Relaxed structures: R-3m PtCoO2(01-12) on P21/c LaVO4(011)

4 cells of PtCoO2(01-12) on 1 of LaVO4(011), with [20-2-1] along [100]; the film is strained by −0.4% and −3.6% in the plane and +1.8% along its normal. The learned potential PET-MAD placed the film on the substrate, for up to three pairs of terminations. DFT then relaxed up to 6 Å on each side of the interface, with the rest of the substrate held and the rest of the film rigid, and the same atoms of each slab alone.

The interface (20 Co, 16 La, 104 O, 20 Pt and 16 V atoms), relaxed in r2SCAN+rVV10:
176
Lattice="6.707 0 0 -1.8126 9.9311 0 0 0 46.08" pbc="T T F"
O 0.639 1.717 7.025
O 2.991 0.126 7.768
V 1.866 1.356 8.138
La 5.262 1.487 8.25
O 2.964 2.649 8.574
O -1.017 7.632 8.623
O 5.479 3.839 8.916
O 3.334 9.188 9.053
O 0.902 0.809 9.441
O 1.023 5.603 9.425
La 1.105 8.12 9.619
V 4.45 8.037 9.674
V -0.137 4.514 10.05
O 3.334 6.784 10.026
La 3.185 4.385 10.283
O 5.245 1.676 10.616
O 0.915 3.37 10.759
O -1.466 8.53 11.122
O 5.472 5.191 11.188
O 3.047 0.025 11.298
La 0.786 1.089 11.83
V 4.162 1.207 11.824
O 0.901 7.202 11.904
O 3.199 2.58 12.196
O 2.92 5.327 12.627
O 5.284 0.715 13.001
La 5.337 6.804 13.037
V 1.948 6.649 13.113
O 0.661 2.806 13.639
O 3.108 7.798 13.664
O -0.995 9.214 13.774
O 5.112 4.581 14.118
O 0.87 6.113 14.311
O 2.847 0.997 14.472
La 2.89 3.499 14.589
V -0.5 3.435 14.748
V -0.044 9.769 15.089
La 3.274 9.704 15.248
O 5.13 2.275 15.365
O 5.294 7.091 15.526
O 1.052 8.622 15.719
O 0.452 3.989 16.063
O 0.608 0.466 16.198
O 3.056 5.405 16.173
V 4.216 6.554 16.724
La 0.826 6.4 16.8
O 2.665 2.573 16.88
O 3.264 7.904 17.188
O 4.712 0.673 17.603
O 5.312 6.004 17.911
La 0.443 2.177 17.991
V 3.76 2.022 18.067
O 4.921 3.171 18.618
O 0.661 8.11 18.593
O 0.817 4.587 18.728
O -1.595 9.885 19.072
O 2.682 1.486 19.265
O 2.847 6.301 19.426
La 2.89 8.804 19.543
V -0.5 8.739 19.702
V 1.769 5.142 20.043
La 5.086 5.077 20.202
O 5.13 7.579 20.319
O 0.4 2.464 20.48
O 2.865 3.995 20.673
O 0.452 9.293 21.017
O 4.868 0.778 21.127
O 0.608 5.77 21.152
V 6.021 1.911 21.678
La 2.6 1.79 21.796
O 2.717 7.968 21.779
O 5.033 3.219 22.206
O 4.793 6.044 22.513
O 0.312 1.334 22.901
La 0.462 7.463 22.853
V 3.804 7.386 22.965
O 2.465 3.523 23.445
O 4.888 8.517 23.649
O 2.62 6.791 24.01
O 0.287 5.303 24.142
O 2.608 0.568 24.214
La 4.739 4.196 24.447
V 1.412 4.103 24.674
O 0.518 7.92 25.157
O 0.334 2.933 25.263
La 0.18 0.577 25.524
O 4.558 2.041 25.483
V 3.498 0.725 25.66
O 4.703 6.252 25.659
O 2.57 4.597 25.808
O 2.874 9.404 25.838
V -0.612 7.139 26.176
La 2.55 7.038 26.41
O 2.29 0.919 26.902
O 0.338 6.092 27.074
O -1.118 8.462 27.102
O -0.032 0.567 28.277
O 1.251 3.048 28.363
O 2.507 5.513 28.512
O 3.633 7.921 28.491
Co 1.616 1.3 28.826
Co -1.469 8.759 28.908
Pt 5.005 1.286 29.008
Pt -0.451 3.72 29.045
Co 2.806 3.767 28.993
Co 4.077 6.236 29.09
Pt 1.944 8.745 29.071
Pt 0.789 6.25 29.173
O 3.238 2.023 29.513
O 0.179 9.503 29.484
O 4.496 4.481 29.575
O -0.993 7.026 29.58
O 1.16 1.516 30.715
O 2.397 3.985 30.811
O 4.832 8.975 30.775
O 3.62 6.471 30.869
Co 2.78 2.249 31.337
Co -0.257 9.728 31.32
Pt 6.152 2.254 31.376
Pt 0.669 4.73 31.411
Co 4.02 4.729 31.383
Pt 1.887 7.232 31.419
Co 5.238 7.25 31.377
Pt 3.113 9.722 31.395
O 3.179 0.533 31.934
O 4.41 2.998 31.948
O 0.15 8.002 31.944
O 5.642 5.5 31.955
O 1.091 0.018 33.176
O 2.313 2.497 33.182
O 3.539 4.979 33.199
O 4.763 7.466 33.197
Co 2.712 0.769 33.761
Pt 6.066 0.768 33.761
Pt 0.582 3.251 33.761
Co 3.935 3.252 33.761
Pt 1.806 5.734 33.761
Co 5.159 5.735 33.761
Co -0.325 8.217 33.761
Pt 3.029 8.216 33.761
O 4.331 1.521 34.327
O 5.554 4.004 34.327
O 0.071 6.487 34.327
O 1.295 8.97 34.327
O 2.233 1.005 35.563
O 3.456 3.488 35.563
O 4.68 5.971 35.563
O -0.803 8.454 35.563
Pt 0.493 1.761 36.106
Pt 1.717 4.243 36.106
Pt 2.941 6.726 36.106
Pt 4.164 9.209 36.106
Co 3.843 1.762 36.151
Co 5.067 4.245 36.151
Co -0.416 6.728 36.151
Co 0.807 9.211 36.151
O 4.239 0.032 36.706
O 5.462 2.514 36.706
O -0.021 4.997 36.706
O 1.203 7.48 36.706
O 3.37 1.994 37.976
O 4.593 4.476 37.976
O -0.89 6.959 37.976
O 0.333 9.442 37.976
Co 3.834 0.235 38.508
Pt 0.377 0.274 38.459
Co 5.057 2.718 38.508
Pt 1.6 2.757 38.459
Co -0.426 5.2 38.508
Pt 2.824 5.24 38.459
Co 0.798 7.683 38.508
Pt 4.047 7.723 38.459
O 5.391 1.017 39.08
O -0.092 3.5 39.08
O 1.131 5.982 39.08
O 2.355 8.465 39.08

The slab of P21/c LaVO4(011) alone (16 La, 64 O and 16 V atoms), relaxed in r2SCAN+rVV10:
96
Lattice="6.707 0 0 -1.8126 9.9311 0 0 0 34.56" pbc="T T F"
O 0.639 1.717 6.905
O 2.991 0.126 7.648
V 1.866 1.356 8.018
La 5.262 1.487 8.13
O 2.964 2.649 8.454
O -1.017 7.632 8.503
O 5.479 3.839 8.796
O 3.334 9.188 8.933
O 0.902 0.809 9.321
O 1.023 5.603 9.305
La 1.105 8.12 9.499
V 4.45 8.037 9.554
V -0.137 4.514 9.93
O 3.334 6.784 9.906
La 3.185 4.385 10.163
O 5.245 1.676 10.496
O 0.915 3.37 10.639
O -1.466 8.53 11.002
O 5.472 5.191 11.068
O 3.047 0.025 11.178
La 0.786 1.089 11.71
V 4.162 1.207 11.704
O 0.901 7.202 11.784
O 3.199 2.58 12.076
O 2.92 5.327 12.507
O 5.284 0.715 12.881
La 5.337 6.804 12.917
V 1.948 6.649 12.993
O 0.661 2.806 13.519
O 3.108 7.798 13.544
O -0.995 9.214 13.654
O 5.112 4.581 13.998
O 0.87 6.113 14.191
O 2.847 0.997 14.352
La 2.89 3.499 14.469
V -0.5 3.435 14.628
V -0.044 9.769 14.969
La 3.274 9.704 15.128
O 5.13 2.275 15.245
O 5.294 7.091 15.406
O 1.052 8.622 15.599
O 0.452 3.989 15.943
O 0.608 0.466 16.078
O 3.056 5.405 16.053
V 4.216 6.554 16.604
La 0.826 6.4 16.68
O 2.665 2.573 16.76
O 3.264 7.904 17.068
O 4.712 0.673 17.483
O 5.312 6.004 17.791
V 3.76 2.022 17.947
La 0.443 2.177 17.871
O 4.921 3.171 18.498
O 0.661 8.11 18.473
O 0.817 4.587 18.608
O -1.595 9.885 18.952
O 2.682 1.486 19.145
O 2.847 6.301 19.306
La 2.89 8.804 19.423
V -0.5 8.739 19.582
V 1.769 5.142 19.923
La 5.086 5.077 20.082
O 5.13 7.579 20.199
O 0.4 2.464 20.36
O 2.865 3.995 20.553
O 0.452 9.293 20.897
O 4.868 0.778 21.007
O 0.608 5.77 21.032
V 6.021 1.927 21.55
La 2.627 1.774 21.651
O 2.69 7.853 21.673
O 5.055 3.248 22.05
O 4.774 5.988 22.465
O 0.362 1.374 22.767
V 3.816 7.361 22.848
La 0.489 7.486 22.837
O 4.938 8.538 23.384
O 2.735 0.037 23.549
O 2.49 3.394 23.497
O 0.335 5.211 23.922
O 2.755 6.879 24.07
La 4.773 4.206 24.38
O 4.616 1.795 24.645
V 1.386 4.066 24.636
V 3.519 0.526 24.997
La 0.159 0.452 25.057
O 0.389 7.764 25.238
O 0.24 2.963 25.255
O 2.837 9.305 25.606
O 2.455 4.753 25.784
O 2.278 0.922 26.052
O 5.01 5.945 26.084
La 2.711 7.086 26.452
V -0.592 7.226 26.532
O 5.008 8.466 26.906
O 0.626 6.854 27.652

The strained slab of R-3m PtCoO2(01-12) alone (20 Co, 40 O and 20 Pt atoms), relaxed in r2SCAN+rVV10:
80
Lattice="6.707 0 0 -1.8126 9.9311 0 0 0 24" pbc="T T F"
O -0.032 0.546 6.668
O 1.191 3.029 6.668
O 2.415 5.512 6.668
O 3.639 7.995 6.668
Co 1.522 1.329 7.237
Co 2.745 3.812 7.237
Co 3.969 6.295 7.237
Co -1.515 8.778 7.237
Pt 4.979 1.294 7.284
Pt -0.505 3.777 7.284
Pt 0.719 6.26 7.284
Pt 1.943 8.742 7.284
O 3.204 2.055 7.777
O 4.428 4.538 7.777
O -1.055 7.021 7.777
O 0.168 9.504 7.777
O 1.129 1.526 9.052
O 2.352 4.009 9.052
O 3.576 6.492 9.052
O 4.8 8.975 9.052
Co 2.753 2.278 9.597
Pt 6.108 2.278 9.631
Pt 0.625 4.761 9.631
Co 3.976 4.761 9.597
Pt 1.848 7.244 9.631
Co 5.2 7.243 9.597
Co -0.283 9.726 9.597
Pt 3.072 9.727 9.631
O 3.15 0.548 10.183
O 4.374 3.031 10.183
O 5.598 5.514 10.183
O 0.114 7.997 10.183
O 1.056 0.029 11.432
O 2.279 2.512 11.432
O 3.503 4.995 11.432
O 4.726 7.478 11.432
Co 2.675 0.783 12.001
Pt 6.029 0.782 12.001
Pt 0.546 3.265 12.001
Co 3.899 3.265 12.001
Pt 1.77 5.747 12.001
Co 5.123 5.748 12.001
Co -0.361 8.231 12.001
Pt 2.993 8.23 12.001
O 4.295 1.535 12.567
O 5.518 4.018 12.567
O 0.035 6.501 12.567
O 1.258 8.983 12.567
O 2.196 1.019 13.803
O 3.42 3.502 13.803
O 4.644 5.984 13.803
O -0.84 8.467 13.803
Pt 0.457 1.774 14.346
Pt 1.681 4.257 14.346
Pt 2.904 6.74 14.346
Pt 4.128 9.223 14.346
Co 3.807 1.776 14.391
Co 5.031 4.259 14.391
Co -0.453 6.742 14.391
Co 0.771 9.225 14.391
O 4.203 0.045 14.946
O 5.426 2.528 14.946
O -0.057 5.011 14.946
O 1.167 7.494 14.946
O 3.333 2.007 16.216
O 4.557 4.49 16.216
O -0.926 6.973 16.216
O 0.297 9.456 16.216
Co 3.798 0.249 16.748
Pt 0.341 0.288 16.699
Co 5.021 2.731 16.748
Pt 1.564 2.771 16.699
Co -0.462 5.214 16.748
Pt 2.788 5.254 16.699
Co 0.761 7.697 16.748
Pt 4.011 7.736 16.699
O 5.355 1.031 17.32
O -0.128 3.513 17.32
O 1.095 5.996 17.32
O 2.319 8.479 17.32
